Relaxed surfaces of BeSe (P63mc)

Miller indices refer to the conventional cell with roughly a = 3.6 Å, c = 6.0 Å. A slab's termination, or an adsorbate's site, needn't be the most stable one. Unless it was free, the lattice is the bulk crystal's, which may come from another functional.

A (10-10) slab (10 Be and 10 Se atoms), relaxed in HSE06 with the first 8 atoms held:
20
Lattice="3.6372 0 0 0 5.9953 0 0 0 27.5496" pbc="T T F"
Be 1.819 2.96 11.152
Se 1.819 5.208 11.156
Se 1.819 2.213 13.254
Be 1.819 5.97 13.255
Be 0 2.972 14.294
Se 0 5.21 14.295
Se 0 2.21 16.393
Be 0 5.958 16.398
Se 1.819 2.274 6.873
Be 1.819 0.274 7.47
Be 0 2.903 7.954
Se 0 5.212 7.999
Se 0 2.221 10.111
Be 0 5.981 10.139
Be 1.819 2.983 17.411
Se 1.819 5.219 17.439
Se 1.819 2.215 19.551
Be 1.819 5.901 19.596
Be 0 3.271 20.08
Se 0 5.272 20.677
